Relaxed structures from a DFT study of a Ge vacancy near the interface of SiO2 on Si0.75Ge0.25(001) strained to Si

They can include metastable forms and reference structures, such as a clean host or a free molecule. Learned potentials proposed many of the starting structures, and made any amorphous part.

A periodic cell (Ge19H6O69Si113, charge -1, net moment 1 μB), relaxed in r2SCAN:
207
Lattice="10.8886 0 0 0 10.8886 0 0.5327 0.1803 30.2467" pbc="T T T"
O 2.835 8.198 0.137
O 8.35 2.709 0.232
Si 4.419 4.116 0.633
Si 1.676 7.105 0.588
Si 3.952 9.318 0.628
Si 1.301 1.276 0.705
Si 9.161 9.101 0.741
Si 7.272 1.567 0.751
Si 9.461 3.779 0.829
Si 7.473 7.376 0.751
Si 2.83 5.417 1.834
Si 5.601 8.201 1.933
Si 2.846 0.037 1.965
Si 5.706 2.769 2.039
Si 8.341 5.522 1.959
Si 0.118 8.204 1.958
Si 8.313 10.851 2.083
Si 0.069 2.609 2.167
Si 4.226 6.77 3.249
Si 4.244 1.4 3.309
Si 1.525 4.073 3.304
Si 1.493 9.551 3.339
Si 7.023 4.144 3.388
Si 9.725 6.803 3.362
Si 6.876 9.55 3.394
Si 9.64 1.275 3.509
Si 2.896 8.167 4.646
Si 2.908 2.763 4.684
Ge 0.166 5.41 4.747
Ge 5.556 5.437 4.732
Si 8.323 8.185 4.692
Si 8.337 2.751 4.77
Ge 0.153 10.822 4.837
Ge 5.535 10.909 4.776
Ge 1.564 1.405 6.127
Si 4.215 4.065 6.148
Ge 1.562 6.828 6.121
Ge 6.972 6.833 6.119
Si 4.186 9.495 6.126
Ge 6.959 1.402 6.166
Si 9.691 4.058 6.165
Si 9.637 9.47 6.177
Si 0.174 2.732 7.532
Si 5.574 2.741 7.543
Si 2.895 5.437 7.53
Si 8.329 5.43 7.501
Si 0.14 8.147 7.523
Si 5.579 8.183 7.506
Si 2.883 10.88 7.509
Si 8.322 10.876 7.534
Si 4.232 1.35 8.879
Si 9.694 1.367 8.872
Si 1.539 4.072 8.898
Si 6.975 4.082 8.874
Si 4.235 6.824 8.886
Si 9.672 6.784 8.873
Si 1.51 9.529 8.851
Si 6.954 9.509 8.881
Si 8.362 2.745 10.228
Si 8.326 8.15 10.233
Si 2.885 8.222 10.226
Si 2.92 2.726 10.252
Ge 5.599 5.435 10.272
Ge 11.02 5.417 10.278
Ge 5.575 10.855 10.28
Ge 11.023 10.854 10.273
Ge 7.011 1.379 11.624
Ge 1.53 6.866 11.628
Ge 1.569 1.351 11.658
Si 4.249 4.054 11.67
Si 9.649 4.067 11.694
Ge 6.992 6.82 11.702
Si 4.213 9.494 11.704
Si 9.64 9.473 11.65
Si 11.045 2.701 13
Si 5.678 2.751 13.032
Si 2.939 5.507 12.977
Si 10.987 8.157 13.049
Si 8.296 10.819 13.011
Si 8.287 5.39 13.122
Si 5.537 8.113 13.086
Si 2.895 10.863 13.105
Si 1.532 4.148 14.238
Si 9.699 1.28 14.304
Si 4.322 1.395 14.375
Si 1.508 9.442 14.421
Si 6.887 9.515 14.408
Si 6.856 4.147 14.527
Si 4.388 6.603 14.484
Si 9.63 6.809 14.454
Si 3.433 3.331 15.265
Si 8.386 2.691 15.659
Ge 11.086 5.432 15.741
Si 2.934 8.033 15.703
Si 11.08 10.882 15.74
Si 8.278 8.227 15.797
Ge 5.599 10.934 15.878
O 1.227 1.089 16.457
Si 10.083 3.677 16.957
Si 7.318 1.206 17.115
Si 1.778 6.543 17.109
Si 3.99 9.594 17.064
Si 9.451 9.807 17.113
Si 3.387 3.909 17.497
Si 0.881 2.188 17.615
Ge 6.937 7.281 17.55
O 8.375 10.944 17.64
O 2.829 5.428 17.703
H 2.988 10.495 17.701
O 2.275 2.875 18.158
O 4.848 3.861 18.21
H 9.583 4.123 18.272
O 6.776 2.05 18.414
O 1.048 7.227 18.402
O 9.963 8.998 18.452
Si 5.364 8.641 18.642
O 11.079 1.3 18.799
Si 6.184 3.428 19.021
O 7.356 4.557 19.09
O 9.547 6.417 19.188
Si 10.587 7.672 19.157
Si 7.941 6.075 19.36
O 5.907 9.934 19.527
O 4.751 7.595 19.775
Si 10.819 1.268 20.381
O 5.709 3.154 20.537
O 9.231 1.19 20.749
O 11.006 8.128 20.661
O 0.557 2.62 20.983
O 7.74 6.321 20.977
Si 5.579 10.448 21.023
O 0.61 10.794 20.962
O 4.572 0.817 21.067
O 3.165 2.987 21.279
Si 4.543 7.697 21.377
Si 4.639 2.384 21.459
Si 10.865 9.44 21.591
O 1.524 4.992 21.659
O 3.019 7.27 21.714
O 6.958 10.936 21.697
Si 1.693 3.37 21.835
O 4.877 9.223 21.832
O 9.278 9.698 21.849
Si 8.534 0.249 21.877
O 5.507 6.699 22.206
Si 7.003 6.127 22.401
Si 2.302 6.092 22.553
O 6.98 4.567 22.863
O 5.178 2.577 22.978
O 0.728 9.186 22.994
O 8.766 0.94 23.316
O 3.449 5.258 23.341
O 1.451 2.876 23.354
O 7.696 6.976 23.602
O 1.337 6.728 23.677
Si 6.19 3.519 23.818
H 1.945 3.282 24.074
Si 0.645 8.097 24.176
O 10.009 7.764 24.51
Si 8.08 1.214 24.741
O 7.187 2.563 24.657
O 5.333 4.383 24.891
Si 3.909 5.133 24.873
Si 8.57 7.226 24.936
O 7.17 10.812 25.158
O 2.744 4.216 25.542
O 1.356 8.675 25.49
O 4.029 6.588 25.552
O 8.723 5.82 25.744
O 9.293 1.458 25.783
O 7.936 8.366 25.91
O 5.42 8.844 25.95
H 2.849 10.626 26.094
Si 6.87 9.562 26.154
O 0.752 2.702 26.401
Si 4.526 7.674 26.647
Si 2.143 9.469 26.654
Si 2.033 3.58 26.846
Si 10.148 2.254 26.89
O 9.355 3.633 27.232
Si 8.97 5.211 27.225
O 3.229 8.414 27.279
O 3.121 2.633 27.569
O 5.294 4.167 27.645
O 6.924 10.186 27.654
O 1.634 4.806 27.808
O 5.386 6.848 27.755
O 1.089 9.992 27.766
O 10.186 6.054 27.919
O 5.378 1.461 27.961
O 10.347 1.213 28.122
O 7.6 5.391 28.054
Si 4.574 2.834 28.245
Si 6.017 5.465 28.325
Si 6.16 0.249 28.718
Si 0.585 5.556 28.781
Si 11.024 10.785 28.804
O 9.922 9.754 29.404
O 1.389 6.759 29.497
O 5.107 10.218 29.533
H 7.728 7.329 29.56
O 7.237 0.954 29.685
O 4.428 3.13 29.831
O 10.927 4.474 29.839
O 5.766 5.38 29.929
H 2.356 2.394 29.955
O 0.969 0.344 30.107

A periodic cell (Ge19H6O69Si113), relaxed in r2SCAN:
207
Lattice="10.8886 0 0 0 10.8886 0 0.5327 0.1803 30.2467" pbc="T T T"
O 2.83 8.206 0.141
O 8.348 2.716 0.235
Si 4.414 4.119 0.619
Si 1.671 7.111 0.579
Si 3.951 9.325 0.622
Si 1.294 1.282 0.699
Si 7.269 1.572 0.742
Si 7.466 7.381 0.748
Si 9.157 9.105 0.733
Si 9.458 3.787 0.827
Si 2.824 5.421 1.824
Si 5.595 8.204 1.933
Si 2.841 0.045 1.96
Si 5.701 2.775 2.03
Si 8.335 5.529 1.958
Si 0.112 8.21 1.952
Si 8.309 10.856 2.076
Si 0.065 2.615 2.167
Si 4.215 6.771 3.243
Si 4.237 1.411 3.303
Si 1.52 4.083 3.299
Si 1.487 9.557 3.332
Si 7.014 4.15 3.382
Si 9.719 6.813 3.359
Si 6.871 9.557 3.389
Si 9.632 1.279 3.504
Si 2.888 8.172 4.639
Si 2.903 2.775 4.682
Ge 0.16 5.42 4.741
Ge 5.543 5.439 4.728
Si 8.317 8.196 4.692
Ge 5.529 0.03 4.768
Si 8.329 2.757 4.764
Ge 0.145 10.826 4.831
Ge 1.554 1.414 6.114
Ge 1.553 6.837 6.118
Ge 6.954 6.843 6.108
Si 4.178 9.504 6.115
Ge 6.952 1.409 6.162
Si 4.209 4.07 6.158
Si 9.682 4.067 6.154
Si 9.631 9.479 6.181
Si 0.164 2.741 7.521
Si 8.309 5.437 7.482
Si 2.889 5.454 7.533
Si 0.134 8.155 7.526
Si 5.571 8.2 7.5
Si 2.871 10.888 7.494
Si 8.315 10.89 7.538
Si 5.566 2.734 7.553
Si 1.503 9.55 8.848
Si 4.222 1.329 8.885
Si 9.69 1.382 8.873
Si 1.532 4.073 8.886
Si 6.969 4.089 8.869
Si 9.642 6.789 8.854
Si 4.227 6.852 8.886
Si 6.947 9.52 8.884
Si 2.905 2.713 10.239
Si 8.356 2.761 10.236
Ge 10.988 5.416 10.244
Si 8.324 8.167 10.231
Si 2.882 8.259 10.233
Ge 5.595 5.453 10.256
Ge 5.559 10.836 10.314
Ge 11.015 10.869 10.279
Ge 7.019 1.377 11.621
Si 4.229 4.069 11.624
Ge 1.46 6.912 11.555
Ge 1.571 1.347 11.672
Si 9.673 4.055 11.707
Ge 6.988 6.829 11.69
Si 9.631 9.492 11.657
Si 4.208 9.477 11.781
Si 2.81 5.494 12.848
Si 11.048 2.683 13.039
Si 5.66 2.772 13.002
Si 8.262 10.808 13.03
Si 8.366 5.483 13.108
Si 10.995 8.19 13.054
Si 5.545 8.042 13.16
Si 2.917 10.922 13.166
Si 9.701 1.239 14.317
Si 1.513 4.178 14.252
Si 4.322 1.528 14.441
Si 7.07 4.042 14.395
Si 4.221 6.455 14.417
Si 1.539 9.444 14.432
Si 9.652 6.886 14.504
Si 6.873 9.508 14.455
Si 3.54 3.617 15.257
Si 8.438 2.663 15.746
Si 2.945 7.986 15.748
Ge 11.089 5.466 15.768
Si 11.097 10.862 15.789
Si 8.268 8.248 15.875
Ge 5.58 10.969 15.892
O 1.25 1.111 16.424
Si 10.136 3.697 17
Si 4.025 9.566 17.073
Si 7.296 1.192 17.167
Si 1.768 6.549 17.18
Si 9.455 9.813 17.174
Ge 6.85 7.085 17.438
Si 3.421 3.965 17.539
Si 0.933 2.181 17.621
H 2.964 10.417 17.684
O 8.382 10.961 17.672
O 2.802 5.448 17.814
O 2.346 2.854 18.117
O 4.89 3.906 18.219
H 9.623 4.121 18.315
O 6.753 2.041 18.448
O 1.028 7.275 18.427
O 9.953 9.03 18.524
Si 5.415 8.561 18.618
O 11.138 1.28 18.793
Si 6.202 3.439 19.062
O 7.408 4.521 19.127
O 9.538 6.433 19.195
Si 10.57 7.69 19.212
Si 7.931 6.075 19.359
O 5.96 9.866 19.49
O 4.756 7.551 19.752
Si 10.847 1.247 20.379
O 5.694 3.176 20.559
O 9.255 1.161 20.72
O 11.009 8.117 20.711
O 4.618 0.802 20.996
O 0.565 2.611 20.969
O 7.72 6.332 20.972
Si 5.609 10.417 20.976
O 0.64 10.78 20.969
O 3.162 2.933 21.293
Si 4.538 7.678 21.355
Si 4.645 2.352 21.463
O 1.541 4.974 21.635
Si 10.891 9.442 21.633
O 3.011 7.26 21.688
O 6.982 10.902 21.657
Si 1.696 3.354 21.839
O 4.878 9.21 21.784
Si 8.549 0.246 21.869
O 9.308 9.705 21.89
O 5.49 6.685 22.197
Si 6.987 6.116 22.398
Si 2.303 6.082 22.537
O 6.962 4.552 22.848
O 5.192 2.529 22.979
O 0.762 9.193 23.031
O 8.748 0.976 23.291
O 3.448 5.25 23.328
O 1.43 2.877 23.355
O 7.668 6.959 23.606
O 1.335 6.713 23.659
Si 6.184 3.502 23.815
H 1.912 3.286 24.082
Si 0.642 8.072 24.184
O 9.994 7.741 24.462
Si 8.082 1.221 24.733
O 7.187 2.568 24.671
O 5.319 4.365 24.88
Si 3.905 5.131 24.863
Si 8.562 7.216 24.926
O 7.184 10.809 25.144
O 2.734 4.223 25.536
O 4.036 6.587 25.54
O 1.318 8.608 25.534
O 8.72 5.815 25.742
O 9.303 1.456 25.767
O 7.947 8.365 25.902
O 5.43 8.843 25.938
H 2.81 10.593 26.041
Si 6.879 9.561 26.142
O 0.753 2.705 26.397
Si 4.534 7.673 26.634
Si 2.132 9.444 26.65
Si 2.032 3.583 26.842
Si 10.149 2.252 26.88
O 9.355 3.627 27.233
Si 8.969 5.206 27.22
O 3.242 8.414 27.274
O 3.121 2.635 27.563
O 5.298 4.166 27.641
O 6.928 10.187 27.643
O 5.394 6.848 27.745
O 1.637 4.804 27.814
O 1.105 9.989 27.78
O 10.185 6.05 27.916
O 5.377 1.46 27.957
O 10.348 1.208 28.112
O 7.604 5.388 28.06
Si 4.575 2.834 28.235
Si 6.02 5.465 28.316
Si 6.164 0.249 28.706
Si 0.585 5.559 28.775
Si 11.025 10.785 28.798
O 9.921 9.754 29.4
O 1.385 6.768 29.492
O 5.116 10.218 29.534
H 7.715 7.33 29.56
O 7.238 0.956 29.679
O 4.426 3.129 29.825
O 10.931 4.487 29.849
O 5.761 5.386 29.923
H 2.351 2.401 29.951
O 0.955 0.35 30.114

A periodic cell (Ge19H6O69Si113), relaxed in r2SCAN:
207
Lattice="10.8886 0 0 0 10.8886 0 0.5327 0.1803 30.2467" pbc="T T T"
O 2.817 8.169 0.158
O 8.337 2.674 0.257
Si 4.388 4.106 0.644
Si 1.66 7.076 0.61
Si 3.934 9.296 0.631
Si 1.265 1.259 0.718
Si 9.134 9.076 0.734
Si 7.245 1.544 0.77
Si 9.447 3.746 0.849
Si 7.448 7.345 0.758
Si 2.804 5.389 1.865
Si 5.575 8.168 1.944
Si 5.667 2.739 2.047
Si 8.311 5.487 1.969
Si 0.084 8.171 1.964
Si 2.806 10.889 1.972
Si 8.28 10.813 2.094
Si 0.044 2.576 2.2
Si 4.205 1.362 3.32
Si 1.499 4.036 3.334
Si 4.201 6.737 3.27
Si 1.458 9.509 3.349
Si 6.989 4.104 3.399
Si 9.693 6.766 3.375
Si 6.848 9.508 3.411
Si 9.607 1.229 3.524
Si 2.87 2.711 4.716
Si 2.856 8.123 4.66
Si 8.287 8.136 4.715
Si 8.297 2.701 4.781
Ge 0.125 5.367 4.766
Ge 5.519 5.387 4.751
Ge 5.494 10.863 4.787
Ge 0.111 10.767 4.852
Ge 1.522 6.782 6.14
Ge 6.937 6.772 6.141
Si 4.145 9.445 6.139
Ge 1.516 1.341 6.151
Ge 6.92 1.349 6.181
Si 4.179 4.015 6.176
Si 9.652 4 6.178
Si 9.599 9.417 6.203
Si 8.291 5.361 7.523
Si 5.526 8.115 7.513
Si 2.834 10.813 7.533
Si 5.539 2.684 7.567
Si 11.004 2.662 7.555
Si 2.84 5.381 7.551
Si 10.986 8.089 7.55
Si 8.272 10.816 7.557
Si 4.182 1.294 8.889
Si 9.632 1.303 8.913
Si 1.482 4.002 8.912
Si 6.944 4.014 8.911
Si 9.631 6.712 8.895
Si 4.186 6.761 8.907
Si 6.898 9.431 8.887
Si 1.466 9.459 8.892
Si 8.266 8.067 10.239
Si 2.873 2.67 10.265
Si 8.297 2.665 10.297
Ge 10.954 5.32 10.307
Ge 5.554 5.369 10.288
Si 2.83 8.131 10.271
Ge 5.501 10.768 10.272
Ge 10.978 10.794 10.305
Ge 6.912 1.259 11.645
Si 9.585 9.379 11.64
Ge 1.525 1.313 11.676
Si 4.223 3.98 11.689
Ge 1.486 6.734 11.662
Ge 6.935 6.744 11.734
Si 4.14 9.447 11.727
Si 9.6 3.984 11.767
Si 2.905 5.386 13.029
Si 10.9 8.021 13.023
Si 8.24 10.717 13.005
Si 5.542 2.581 13.059
Si 11.058 2.665 13.07
Si 5.521 8.113 13.087
Si 2.822 10.815 13.132
Si 8.213 5.313 13.179
Si 9.662 1.183 14.243
Si 1.368 9.378 14.327
Si 1.568 4.067 14.393
Si 4.165 1.328 14.517
Si 6.9 3.83 14.517
Si 9.6 6.692 14.497
Si 4.137 6.816 14.468
Si 6.849 9.472 14.465
Si 10.915 10.707 15.639
Si 8.453 2.517 15.682
O 4.973 6.021 15.67
Si 2.701 8.113 15.746
Si 3.201 3.083 15.812
Ge 11.124 5.426 15.837
Si 8.214 8.09 15.802
Ge 5.571 10.893 15.938
Si 5.202 4.443 16.067
O 1.115 0.798 16.389
Si 10.148 3.574 16.928
Si 3.944 9.543 17.082
Si 9.395 9.67 17.138
Si 7.343 1.122 17.18
Si 1.911 6.446 17.211
O 2.5 2.703 17.292
Si 0.989 2.057 17.408
O 5.73 4.342 17.622
Ge 7.118 7.31 17.734
O 8.365 10.827 17.709
H 3.067 10.462 17.862
H 9.666 3.909 18.284
O 6.908 2.079 18.448
O 10.064 8.924 18.432
O 1.215 7.205 18.511
Si 5.352 8.595 18.64
O 0.56 1.397 18.829
Si 6.456 3.586 18.865
Si 10.763 7.689 19.235
O 7.712 4.523 19.327
O 9.741 6.42 19.337
O 5.911 9.958 19.391
Si 8.161 6.078 19.529
O 4.818 7.607 19.842
O 5.451 3.461 20.113
Si 10.948 1.391 20.361
O 9.334 1.266 20.61
O 11.177 8.257 20.691
O 4.665 0.999 20.773
Si 5.618 10.592 20.853
O 0.522 2.799 20.978
O 0.7 10.936 21.032
O 7.825 6.489 21.065
Si 4.635 2.565 21.184
O 3.115 3.056 21.192
Si 4.608 7.851 21.434
O 7.02 0.18 21.476
O 1.58 5.151 21.622
Si 10.93 9.566 21.606
Si 8.591 0.336 21.727
O 4.9 9.425 21.737
O 9.318 9.775 21.697
Si 1.695 3.523 21.807
O 3.091 7.428 21.787
O 5.601 6.931 22.316
Si 7.075 6.294 22.488
O 5.307 2.736 22.647
Si 2.347 6.223 22.563
O 7.021 4.722 22.883
O 0.668 9.309 23.061
O 8.78 0.957 23.205
O 1.456 3.032 23.322
O 3.471 5.345 23.333
Si 6.21 3.571 23.693
O 1.362 6.844 23.672
O 7.819 7.099 23.673
H 1.935 3.424 24.059
Si 0.697 8.203 24.23
O 7.164 2.547 24.498
Si 8.086 1.222 24.634
O 10.11 7.824 24.705
O 5.292 4.296 24.815
Si 3.92 5.136 24.863
Si 8.648 7.291 25.046
O 7.201 10.813 25.098
O 2.725 4.247 25.522
O 1.514 8.804 25.465
O 4.099 6.563 25.582
O 9.284 1.504 25.683
O 8.727 5.853 25.803
O 5.458 8.84 25.929
O 7.985 8.422 26.001
Si 6.887 9.602 26.144
H 2.954 10.708 26.294
O 0.746 2.694 26.355
Si 4.58 7.674 26.659
Si 2.228 9.51 26.726
Si 10.14 2.24 26.831
Si 2.01 3.587 26.817
O 9.365 3.616 27.224
Si 8.964 5.19 27.262
O 3.289 8.407 27.31
O 3.094 2.645 27.55
O 5.255 4.19 27.646
O 6.895 10.251 27.629
O 1.59 4.794 27.791
O 5.445 6.866 27.776
O 1.11 9.944 27.817
O 10.325 1.155 28.031
O 5.338 1.478 27.986
O 10.155 6.035 27.992
O 7.592 5.323 28.094
Si 4.536 2.854 28.244
Si 6.012 5.458 28.347
Si 6.124 0.262 28.725
Si 0.572 5.521 28.809
Si 10.998 10.765 28.788
O 9.895 9.737 29.401
O 1.391 6.716 29.521
O 5.091 10.201 29.54
H 7.695 7.295 29.57
O 7.204 0.946 29.703
O 4.378 3.146 29.83
O 10.938 4.428 29.872
H 2.348 2.382 29.989
O 5.741 5.373 29.95
O 0.896 0.376 30.104

A periodic cell (Ge19H6O69Si113, charge +1, net moment 1 μB), relaxed in r2SCAN:
207
Lattice="10.8886 0 0 0 10.8886 0 0.5327 0.1803 30.2467" pbc="T T T"
O 2.838 8.195 0.148
O 8.351 2.709 0.238
Si 4.422 4.115 0.624
Si 1.679 7.102 0.586
Si 3.957 9.317 0.623
Si 1.305 1.273 0.696
Si 7.274 1.565 0.748
Si 7.476 7.377 0.746
Si 9.165 9.101 0.737
Si 9.467 3.779 0.821
Si 2.836 5.415 1.835
Si 5.606 8.201 1.93
Si 2.852 0.04 1.959
Si 5.708 2.771 2.037
Si 8.345 5.524 1.951
Si 0.121 8.207 1.956
Si 8.319 10.851 2.082
Si 0.075 2.61 2.16
Si 4.233 6.771 3.246
Si 4.243 1.403 3.306
Si 1.526 4.07 3.301
Si 1.499 9.556 3.332
Si 7.025 4.152 3.38
Si 9.726 6.805 3.357
Si 6.88 9.551 3.391
Si 9.644 1.28 3.504
Si 2.903 8.172 4.637
Si 2.902 2.757 4.687
Ge 0.166 5.411 4.739
Ge 5.562 5.443 4.733
Si 8.326 8.188 4.691
Si 8.341 2.76 4.761
Ge 0.158 10.828 4.83
Ge 5.536 10.911 4.768
Ge 1.558 1.401 6.143
Ge 6.96 1.41 6.149
Si 4.213 4.066 6.135
Ge 1.566 6.83 6.104
Ge 6.977 6.839 6.126
Si 4.191 9.497 6.121
Si 9.69 4.066 6.16
Si 9.643 9.477 6.167
Si 0.157 2.738 7.541
Si 5.57 2.741 7.528
Si 2.892 5.437 7.514
Si 8.338 5.437 7.509
Si 0.151 8.152 7.506
Si 5.582 8.194 7.512
Si 2.886 10.866 7.517
Si 8.325 10.888 7.517
Si 4.235 1.349 8.871
Si 9.672 1.372 8.882
Si 1.532 4.083 8.89
Si 6.963 4.084 8.858
Si 4.234 6.815 8.87
Si 9.691 6.806 8.868
Si 1.513 9.508 8.863
Si 6.969 9.534 8.874
Si 2.904 2.719 10.227
Si 8.312 2.747 10.24
Si 2.885 8.174 10.242
Si 8.355 8.187 10.217
Ge 5.603 5.442 10.261
Ge 11.031 5.438 10.29
Ge 5.588 10.873 10.289
Ge 11.023 10.855 10.261
Ge 1.563 1.35 11.641
Si 4.235 4.046 11.627
Ge 7.016 6.847 11.648
Ge 6.981 1.398 11.697
Si 9.619 4.086 11.652
Ge 1.543 6.844 11.707
Si 4.231 9.468 11.663
Si 9.656 9.5 11.664
Si 11.005 2.724 12.937
Si 2.967 5.419 13.031
Si 2.924 10.836 13.041
Si 5.588 2.796 13.086
Si 8.305 5.456 13.091
Si 5.606 8.14 13.06
Si 11.004 8.194 13.09
Si 8.316 10.846 13.051
Si 9.686 1.379 14.317
Si 1.476 4.077 14.256
Si 4.279 1.323 14.397
Si 4.448 6.62 14.412
Si 1.576 9.484 14.424
Si 6.922 9.535 14.433
Si 6.826 4.254 14.462
Si 9.643 6.84 14.467
Si 2.718 2.595 15.566
Si 0.288 0.141 15.72
Si 8.318 2.773 15.705
Ge 11.073 5.432 15.739
Si 2.994 8.016 15.721
Si 8.352 8.296 15.817
Ge 5.617 10.925 15.909
O 1.407 1.47 16.394
Si 9.997 3.764 17.021
Si 1.797 6.516 17.076
Si 4.005 9.591 17.088
Si 9.556 9.891 17.13
Si 7.321 1.228 17.158
Si 3.304 3.808 17.529
O 2.898 5.38 17.523
O 8.446 0.115 17.627
Ge 7.016 7.395 17.597
H 2.952 10.495 17.642
Si 0.795 2.332 17.775
O 4.83 3.741 18.066
H 9.504 4.218 18.329
O 2.143 3.014 18.406
O 1.086 7.155 18.395
O 10.088 9.023 18.41
O 6.808 2.061 18.466
Si 5.368 8.666 18.683
O 11.07 1.226 18.774
Si 6.144 3.444 19.002
O 7.272 4.623 19.027
Si 10.636 7.667 19.15
O 9.544 6.454 19.162
Si 7.94 6.101 19.376
O 5.931 9.95 19.54
O 4.768 7.589 19.773
Si 10.81 1.224 20.392
O 5.602 3.239 20.494
O 11.048 8.118 20.644
O 9.225 1.138 20.739
O 0.536 2.608 20.922
O 4.606 0.839 21.03
O 7.757 6.308 20.982
Si 5.586 10.453 21.046
O 0.628 10.769 20.957
O 3.119 2.934 21.318
Si 4.539 7.689 21.385
Si 4.617 2.397 21.463
O 1.516 4.979 21.641
Si 10.889 9.413 21.605
O 3.019 7.24 21.69
O 6.968 10.897 21.731
Si 1.645 3.356 21.835
O 4.846 9.228 21.814
O 9.298 9.66 21.839
Si 8.546 0.208 21.9
O 5.523 6.706 22.196
Si 7.012 6.123 22.417
Si 2.304 6.068 22.55
O 6.985 4.559 22.849
O 5.206 2.571 22.954
O 0.755 9.162 22.996
O 8.8 0.907 23.323
O 1.335 2.872 23.338
O 3.457 5.233 23.323
O 7.702 6.972 23.608
O 1.348 6.709 23.673
Si 6.207 3.509 23.816
H 1.821 3.251 24.08
Si 0.658 8.075 24.188
O 10.016 7.748 24.493
O 7.21 2.548 24.633
Si 8.098 1.198 24.747
O 5.337 4.364 24.881
Si 3.911 5.114 24.865
Si 8.581 7.219 24.946
O 7.179 10.801 25.153
O 2.741 4.198 25.526
O 4.037 6.573 25.537
O 1.359 8.654 25.5
O 8.727 5.811 25.747
O 9.303 1.447 25.791
O 7.953 8.363 25.913
O 5.433 8.828 25.936
H 2.851 10.613 26.088
Si 6.877 9.553 26.153
O 0.757 2.698 26.397
Si 4.535 7.66 26.635
Si 2.153 9.456 26.658
Si 2.039 3.576 26.843
Si 10.157 2.249 26.895
O 9.363 3.625 27.239
Si 8.977 5.203 27.229
O 3.242 8.4 27.274
O 3.125 2.631 27.57
O 5.303 4.16 27.644
O 5.395 6.838 27.745
O 6.926 10.179 27.652
O 1.643 4.806 27.802
O 1.104 9.98 27.776
O 10.191 6.05 27.922
O 5.383 1.457 27.962
O 10.363 1.21 28.128
O 7.609 5.385 28.064
Si 4.579 2.83 28.242
Si 6.024 5.459 28.321
Si 6.165 0.244 28.713
Si 0.594 5.552 28.774
Si 11.034 10.778 28.803
O 9.927 9.75 29.405
O 1.394 6.754 29.502
O 5.112 10.214 29.535
H 7.723 7.33 29.558
O 7.239 0.944 29.691
O 4.431 3.125 29.832
O 10.94 4.471 29.839
H 2.358 2.391 29.945
O 5.767 5.382 29.928
O 0.971 0.332 30.119
